Relaxed crystal structures

Ca3Fe2Zr2SiO12 (I41/acd), relaxed in r2SCAN+U:
{"group": "I4_1/acd", "origin": 2, "cell": {"a": 12.705, "c": 12.468}, "sites": [["Ca", "8b", 0, 0.25, 0.125], ["Ca", "16e", 0.1243, 0, 0.25], ["Fe", "16e", 0.3742, 0, 0.25], ["Zr", "16c", 0, 0, 0], ["Si", "8a", 0, 0.25, 0.375], ["O", "32g", 0.028, 0.0587, 0.6529], ["O", "32g", 0.0433, 0.1572, 0.9553], ["O", "32g", 0.1519, 0.0259, 0.4474]]}

Ca12Fe8Zr8SnSi3O48 (I-4), relaxed in r2SCAN+U:
{"group": "I-4", "cell": {"a": 12.739, "c": 12.575}, "sites": [["Ca", "4e", 0, 0, 0.2571], ["Ca", "4f", 0, 0.5, 0.0009], ["Ca", "8g", 0.1246, 0.2479, 0.1269], ["Ca", "8g", 0.1258, 0.748, 0.6236], ["Fe", "8g", 0.1246, 0.2497, 0.6222], ["Fe", "8g", 0.126, 0.7485, 0.1249], ["Zr", "8g", 0.0016, 0.7463, 0.8701], ["Zr", "8g", 0.0018, 0.749, 0.3753], ["Sn", "2a", 0, 0, 0], ["Si", "2b", 0, 0, 0.5], ["Si", "2c", 0, 0.5, 0.25], ["Si", "2d", 0, 0.5, 0.75], ["O", "8g", 0.0262, 0.1936, 0.7182], ["O", "8g", 0.0272, 0.3104, 0.5264], ["O", "8g", 0.0281, 0.6945, 0.0258], ["O", "8g", 0.0314, 0.806, 0.2243], ["O", "8g", 0.0404, 0.0938, 0.4206], ["O", "8g", 0.044, 0.5918, 0.3301], ["O", "8g", 0.0446, 0.4091, 0.8303], ["O", "8g", 0.0585, 0.9001, 0.8999], ["O", "8g", 0.1482, 0.2197, 0.925], ["O", "8g", 0.1509, 0.2746, 0.3245], ["O", "8g", 0.1531, 0.7186, 0.8191], ["O", "8g", 0.1535, 0.7746, 0.4295]]}

Ca12Fe8Zr7SnSi4O48 (P-1), relaxed in r2SCAN+U:
{"group": "P-1", "cell": {"a": 10.918, "b": 10.921, "c": 10.929, "alpha": 108.97, "beta": 108.96, "gamma": 110.43}, "sites": [["Ca", "2i", 0.1253, 0.3753, 0.7503], ["Ca", "2i", 0.1261, 0.2505, 0.3758], ["Ca", "2i", 0.2497, 0.8741, 0.6239], ["Ca", "2i", 0.2516, 0.3743, 0.1254], ["Ca", "2i", 0.3744, 0.7507, 0.1251], ["Ca", "2i", 0.375, 0.1258, 0.2501], ["Fe", "2i", 0.1243, 0.7498, 0.8742], ["Fe", "2i", 0.25, 0.1241, 0.8738], ["Fe", "2i", 0.2523, 0.6244, 0.3757], ["Fe", "2i", 0.3774, 0.2526, 0.6262], ["Zr", "1a", 0, 0, 0], ["Zr", "1b", 0, 0, 0.5], ["Zr", "1c", 0, 0.5, 0], ["Zr", "1d", 0.5, 0, 0], ["Zr", "1e", 0.5, 0.5, 0], ["Zr", "1f", 0.5, 0, 0.5], ["Zr", "1g", 0, 0.5, 0.5], ["Sn", "1h", 0.5, 0.5, 0.5], ["Si", "2i", 0.125, 0.8748, 0.25], ["Si", "2i", 0.3754, 0.624, 0.7485], ["O", "2i", 0.0015, 0.7021, 0.1138], ["O", "2i", 0.0272, 0.2051, 0.1262], ["O", "2i", 0.0789, 0.7046, 0.6779], ["O", "2i", 0.0879, 0.8868, 0.386], ["O", "2i", 0.0949, 0.6241, 0.413], ["O", "2i", 0.0991, 0.9731, 0.6777], ["O", "2i", 0.113, 0.9992, 0.2013], ["O", "2i", 0.1258, 0.5943, 0.9138], ["O", "2i", 0.1815, 0.2114, 0.5861], ["O", "2i", 0.2021, 0.5006, 0.6128], ["O", "2i", 0.2041, 0.5779, 0.1786], ["O", "2i", 0.2114, 0.1242, 0.03], ["O", "2i", 0.2883, 0.3189, 0.9128], ["O", "2i", 0.2981, 0.9116, 0.2992], ["O", "2i", 0.2988, 0.4729, 0.3747], ["O", "2i", 0.3189, 0.9059, 0.0306], ["O", "2i", 0.3772, 0.2917, 0.4693], ["O", "2i", 0.3878, 0.5873, 0.8848], ["O", "2i", 0.401, 0.0784, 0.8734], ["O", "2i", 0.4062, 0.8195, 0.5315], ["O", "2i", 0.4124, 0.7975, 0.7993], ["O", "2i", 0.4211, 0.1001, 0.625], ["O", "2i", 0.4724, 0.599, 0.1773], ["O", "2i", 0.4993, 0.3872, 0.2992]]}

Ca12Fe8Zr7Si5O48 (P-1), relaxed in r2SCAN+U:
{"group": "P-1", "cell": {"a": 10.852, "b": 10.865, "c": 10.878, "alpha": 109.07, "beta": 108.88, "gamma": 110.42}, "sites": [["Ca", "2i", 0.1269, 0.3766, 0.7514], ["Ca", "2i", 0.1332, 0.258, 0.3795], ["Ca", "2i", 0.2478, 0.8733, 0.6209], ["Ca", "2i", 0.2588, 0.3765, 0.1317], ["Ca", "2i", 0.3753, 0.7541, 0.1293], ["Ca", "2i", 0.3767, 0.1316, 0.2549], ["Fe", "2i", 0.1235, 0.7487, 0.8742], ["Fe", "2i", 0.2506, 0.1238, 0.8732], ["Fe", "2i", 0.2602, 0.621, 0.3815], ["Fe", "2i", 0.384, 0.2621, 0.6245], ["Zr", "1a", 0, 0, 0], ["Zr", "1b", 0, 0, 0.5], ["Zr", "1c", 0, 0.5, 0], ["Zr", "1d", 0.5, 0, 0], ["Zr", "1e", 0.5, 0.5, 0], ["Zr", "1f", 0.5, 0, 0.5], ["Zr", "1g", 0, 0.5, 0.5], ["Si", "1h", 0.5, 0.5, 0.5], ["Si", "2i", 0.1253, 0.8746, 0.2501], ["Si", "2i", 0.3774, 0.6194, 0.7404], ["O", "2i", 0.0012, 0.7022, 0.1125], ["O", "2i", 0.0317, 0.2089, 0.1289], ["O", "2i", 0.0808, 0.7062, 0.6786], ["O", "2i", 0.0874, 0.8842, 0.3862], ["O", "2i", 0.0977, 0.6208, 0.4119], ["O", "2i", 0.0979, 0.9724, 0.6776], ["O", "2i", 0.1154, 1.0024, 0.2047], ["O", "2i", 0.1299, 0.5947, 0.916], ["O", "2i", 0.1847, 0.2116, 0.5837], ["O", "2i", 0.2013, 0.4968, 0.6073], ["O", "2i", 0.2027, 0.5741, 0.1821], ["O", "2i", 0.213, 0.1242, 0.0311], ["O", "2i", 0.2868, 0.3184, 0.9116], ["O", "2i", 0.2986, 0.91, 0.2975], ["O", "2i", 0.3263, 0.4811, 0.3891], ["O", "2i", 0.3178, 0.9066, 0.03], ["O", "2i", 0.3932, 0.319, 0.4778], ["O", "2i", 0.3911, 0.5835, 0.8777], ["O", "2i", 0.4021, 0.0779, 0.8709], ["O", "2i", 0.4082, 0.8206, 0.534], ["O", "2i", 0.4165, 0.7951, 0.7979], ["O", "2i", 0.4194, 0.1032, 0.6207], ["O", "2i", 0.4686, 0.5986, 0.1752], ["O", "2i", 0.503, 0.397, 0.3169]]}

Ca12Fe8Zr8GeSi3O48 (I-4), relaxed in r2SCAN+U:
{"group": "I-4", "cell": {"a": 12.717, "c": 12.504}, "sites": [["Ca", "4e", 0, 0, 0.2526], ["Ca", "4f", 0, 0.5, 0.0006], ["Ca", "8g", 0.1243, 0.2482, 0.1251], ["Ca", "8g", 0.1248, 0.7497, 0.6244], ["Fe", "8g", 0.1254, 0.2498, 0.624], ["Fe", "8g", 0.1259, 0.7493, 0.125], ["Zr", "8g", 0.0003, 0.7482, 0.8732], ["Zr", "8g", 0.0008, 0.7495, 0.375], ["Ge", "2a", 0, 0, 0], ["Si", "2b", 0, 0, 0.5], ["Si", "2c", 0, 0.5, 0.25], ["Si", "2d", 0, 0.5, 0.75], ["O", "8g", 0.0273, 0.192, 0.7208], ["O", "8g", 0.0277, 0.3093, 0.5274], ["O", "8g", 0.028, 0.6923, 0.0272], ["O", "8g", 0.0294, 0.8078, 0.2229], ["O", "8g", 0.0422, 0.0931, 0.42], ["O", "8g", 0.0434, 0.5924, 0.3302], ["O", "8g", 0.0439, 0.408, 0.8303], ["O", "8g", 0.0504, 0.9044, 0.9125], ["O", "8g", 0.1507, 0.2227, 0.9264], ["O", "8g", 0.1514, 0.2754, 0.3231], ["O", "8g", 0.1522, 0.722, 0.8212], ["O", "8g", 0.1526, 0.7753, 0.4283]]}

Ca12Fe8Zr7TiSi4O48 (P-1), relaxed in r2SCAN+U:
{"group": "P-1", "cell": {"a": 10.897, "b": 10.898, "c": 10.905, "alpha": 108.91, "beta": 110.46, "gamma": 108.97}, "sites": [["Ca", "2i", 0.1251, 0.7509, 0.8752], ["Ca", "2i", 0.126, 0.3771, 0.7511], ["Ca", "2i", 0.2515, 0.1262, 0.8743], ["Ca", "2i", 0.2519, 0.6215, 0.3767], ["Ca", "2i", 0.3733, 0.1294, 0.2533], ["Ca", "2i", 0.3766, 0.253, 0.6239], ["Fe", "2i", 0.1238, 0.8738, 0.25], ["Fe", "2i", 0.2507, 0.8743, 0.6247], ["Fe", "2i", 0.2537, 0.3746, 0.1293], ["Fe", "2i", 0.3767, 0.6229, 0.746], ["Zr", "1a", 0, 0, 0], ["Zr", "1b", 0, 0, 0.5], ["Zr", "1c", 0, 0.5, 0], ["Zr", "1d", 0.5, 0, 0], ["Zr", "1e", 0.5, 0.5, 0], ["Zr", "1f", 0.5, 0, 0.5], ["Zr", "1g", 0, 0.5, 0.5], ["Ti", "1h", 0.5, 0.5, 0.5], ["Si", "2i", 0.1304, 0.2543, 0.3765], ["Si", "2i", 0.3752, 0.75, 0.125], ["O", "2i", 0.0064, 0.1177, 0.2035], ["O", "2i", 0.0286, 0.1273, 0.7055], ["O", "2i", 0.0791, 0.6775, 0.2048], ["O", "2i", 0.0911, 0.3894, 0.3885], ["O", "2i", 0.0969, 0.4142, 0.1261], ["O", "2i", 0.0988, 0.6783, 0.4731], ["O", "2i", 0.1154, 0.2013, 0.4978], ["O", "2i", 0.1251, 0.9128, 0.0941], ["O", "2i", 0.1827, 0.5875, 0.7107], ["O", "2i", 0.2018, 0.6138, 0.0002], ["O", "2i", 0.2053, 0.1765, 0.0774], ["O", "2i", 0.2119, 0.0304, 0.6241], ["O", "2i", 0.2875, 0.9145, 0.82], ["O", "2i", 0.2966, 0.3761, 0.9768], ["O", "2i", 0.3049, 0.3066, 0.4144], ["O", "2i", 0.3186, 0.031, 0.4065], ["O", "2i", 0.3747, 0.4679, 0.7877], ["O", "2i", 0.388, 0.8866, 0.0886], ["O", "2i", 0.4019, 0.8722, 0.5791], ["O", "2i", 0.4099, 0.5263, 0.3277], ["O", "2i", 0.4116, 0.7976, 0.298], ["O", "2i", 0.4269, 0.6181, 0.5957], ["O", "2i", 0.4757, 0.1797, 0.1031], ["O", "2i", 0.4998, 0.7013, 0.1127]]}

Ca12Fe8HfZr7Si4O48 (P-1), relaxed in r2SCAN+U:
{"group": "P-1", "cell": {"a": 10.93, "b": 10.93, "c": 10.931, "alpha": 110.48, "beta": 108.99, "gamma": 108.93}, "sites": [["Ca", "2i", 0.1244, 0.25, 0.8745], ["Ca", "2i", 0.1244, 0.8746, 0.7505], ["Ca", "2i", 0.2497, 0.1251, 0.3747], ["Ca", "2i", 0.2499, 0.625, 0.8751], ["Ca", "2i", 0.3755, 0.7497, 0.6257], ["Ca", "2i", 0.3759, 0.6256, 0.2503], ["Fe", "2i", 0.1256, 0.3752, 0.2495], ["Fe", "2i", 0.1258, 0.75, 0.3758], ["Fe", "2i", 0.3744, 0.1243, 0.7501], ["Fe", "2i", 0.3736, 0.2495, 0.1241], ["Hf", "1a", 0, 0, 0], ["Zr", "1b", 0, 0, 0.5], ["Zr", "1c", 0, 0.5, 0], ["Zr", "1d", 0.5, 0, 0], ["Zr", "1e", 0.5, 0.5, 0], ["Zr", "1f", 0.5, 0, 0.5], ["Zr", "1g", 0, 0.5, 0.5], ["Zr", "1h", 0.5, 0.5, 0.5], ["Si", "2i", 0.2494, 0.8753, 0.1245], ["Si", "2i", 0.25, 0.375, 0.625], ["O", "2i", 0.0307, 0.4059, 0.819], ["O", "2i", 0.0306, 0.625, 0.7117], ["O", "2i", 0.0862, 0.18, 0.2103], ["O", "2i", 0.0868, 0.9059, 0.3749], ["O", "2i", 0.1133, 0.9128, 0.1112], ["O", "2i", 0.1139, 0.202, 0.5013], ["O", "2i", 0.1263, 0.4216, 0.0993], ["O", "2i", 0.1259, 0.7045, 0.5267], ["O", "2i", 0.1768, 0.0993, 0.9737], ["O", "2i", 0.1779, 0.0786, 0.7046], ["O", "2i", 0.1998, 0.7024, 0.0877], ["O", "2i", 0.2007, 0.4988, 0.6127], ["O", "2i", 0.2994, 0.4118, 0.798], ["O", "2i", 0.2992, 0.8877, 0.0011], ["O", "2i", 0.3219, 0.5263, 0.4006], ["O", "2i", 0.3223, 0.7955, 0.4216], ["O", "2i", 0.3742, 0.4005, 0.0785], ["O", "2i", 0.3741, 0.9733, 0.7953], ["O", "2i", 0.3852, 0.9984, 0.2978], ["O", "2i", 0.3861, 0.3874, 0.5881], ["O", "2i", 0.4132, 0.1249, 0.5942], ["O", "2i", 0.4133, 0.2883, 0.3192], ["O", "2i", 0.469, 0.6808, 0.0942], ["O", "2i", 0.4696, 0.7885, 0.8754]]}

Ca12Fe8Zr8Si3CO48 (I-4), relaxed in r2SCAN+U:
{"group": "I-4", "cell": {"a": 12.671, "c": 12.401}, "sites": [["Ca", "4e", 0, 0, 0.2482], ["Ca", "4f", 0, 0.5, 0.5058], ["Ca", "8g", 0.1231, 0.2496, 0.1226], ["Ca", "8g", 0.1245, 0.758, 0.6231], ["Fe", "8g", 0.1252, 0.2522, 0.6254], ["Fe", "8g", 0.1269, 0.7507, 0.1227], ["Zr", "8g", 0.0007, 0.7445, 0.8699], ["Zr", "8g", 0.0023, 0.7484, 0.3742], ["Si", "2a", 0, 0, 0], ["Si", "2b", 0, 0, 0.5], ["Si", "2c", 0, 0.5, 0.25], ["C", "2d", 0, 0.5, 0.75], ["O", "8g", 0.0252, 0.3095, 0.5288], ["O", "8g", 0.0281, 0.1891, 0.7205], ["O", "8g", 0.0285, 0.808, 0.2204], ["O", "8g", 0.0297, 0.4152, 0.8175], ["O", "8g", 0.03, 0.69, 0.0246], ["O", "8g", 0.0413, 0.905, 0.9198], ["O", "8g", 0.0429, 0.0935, 0.4196], ["O", "8g", 0.0461, 0.5916, 0.3308], ["O", "8g", 0.1499, 0.278, 0.3236], ["O", "8g", 0.1515, 0.2293, 0.9245], ["O", "8g", 0.1535, 0.7772, 0.4281], ["O", "8g", 0.1539, 0.7263, 0.819]]}
